Relaxed structures: In0.5Al0.125Ga0.375As/In0.6875Al0.3125As0.1875P0.8125 on InP(001)

Each layer is strained to the substrate's lattice, and an alloy is one quasirandom cell.

A superlattice of the two layers (Al9As28Ga7In32P20), relaxed in r2SCAN:
96
Lattice="8.3226 0 0 0 8.3226 0 0 0 34.5753" pbc="T T T"
Al 4.186 4.182 0.72
In 4.177 8.3 0.715
In 8.295 4.174 0.807
In 8.306 8.309 0.771
As 2.21 4.164 2.15
As 6.109 4.246 2.245
As 2.095 0.004 2.268
As 6.225 8.228 2.341
Ga 6.196 6.201 3.728
In 2.132 2.126 3.763
In 6.196 2.11 3.76
In 2.123 6.204 3.758
As 8.21 6.138 5.133
As 0.001 2.189 5.256
As 4.276 6.244 5.26
As 4.165 2.079 5.39
Ga 4.195 4.199 6.65
Ga 8.279 4.202 6.631
In 8.282 8.288 6.641
Al 4.196 8.288 6.657
As 2.077 4.266 7.934
As 6.236 4.166 8.047
As 2.184 8.215 8.029
As 6.132 0.004 8.143
In 2.121 2.108 9.437
Ga 6.202 2.112 9.447
Ga 2.119 6.211 9.42
Ga 6.207 6.218 9.436
As 0.003 6.244 10.698
As 8.215 2.07 10.812
As 4.161 6.139 10.837
As 4.272 2.178 10.954
Al 4.194 4.198 12.337
In 8.286 4.197 12.299
In 8.274 8.277 12.324
In 4.2 8.281 12.367
As 2.168 4.162 13.698
As 2.055 0.004 13.84
As 6.152 4.28 13.813
As 6.26 8.208 13.978
In 2.07 2.132 15.33
In 6.245 2.139 15.325
In 2.068 6.196 15.324
Ga 6.244 6.182 15.356
As 8.228 6.097 16.816
As 4.248 6.206 16.764
As 4.16 2.106 16.859
As 8.316 2.223 16.906
In 8.267 8.299 18.245
In 4.218 8.29 18.306
In 4.161 4.186 18.407
Al 8.306 4.183 18.373
P 1.951 4.187 19.744
P 6.358 4.177 19.74
As 2.065 8.299 19.753
P 6.259 8.307 19.779
In 2.031 2.11 21.243
In 6.279 2.085 21.188
In 6.277 6.237 21.241
In 2.037 6.213 21.294
P 4.182 2.1 22.612
P 8.287 1.985 22.737
P 4.175 6.221 22.676
P 8.3 6.333 22.782
In 4.226 0.023 24.089
Al 8.258 0.01 24.076
In 4.196 4.135 24.122
In 8.294 4.146 24.108
As 1.964 0.099 25.447
P 2.074 4.068 25.514
P 6.369 8.319 25.544
P 6.257 4.167 25.611
Al 1.996 2.121 26.835
Al 6.33 2.087 26.796
Al 6.29 6.238 26.836
In 2.045 6.217 26.868
As 4.176 2.07 28.007
P 4.282 6.25 28.104
P 8.309 2.187 28.161
P 8.21 6.145 28.25
In 8.272 0.025 29.572
Al 8.296 4.148 29.567
In 4.193 4.171 29.556
In 4.226 8.31 29.562
P 6.348 4.142 30.934
P 1.983 4.156 30.884
As 2.099 0.005 31.046
P 6.237 0.014 31.079
In 6.258 6.194 32.439
In 6.245 2.126 32.473
In 2.084 2.172 32.495
In 2.072 6.15 32.465
P 8.311 2.094 33.935
P 4.173 6.117 33.916
P 8.318 6.224 33.905
P 4.182 2.203 33.97
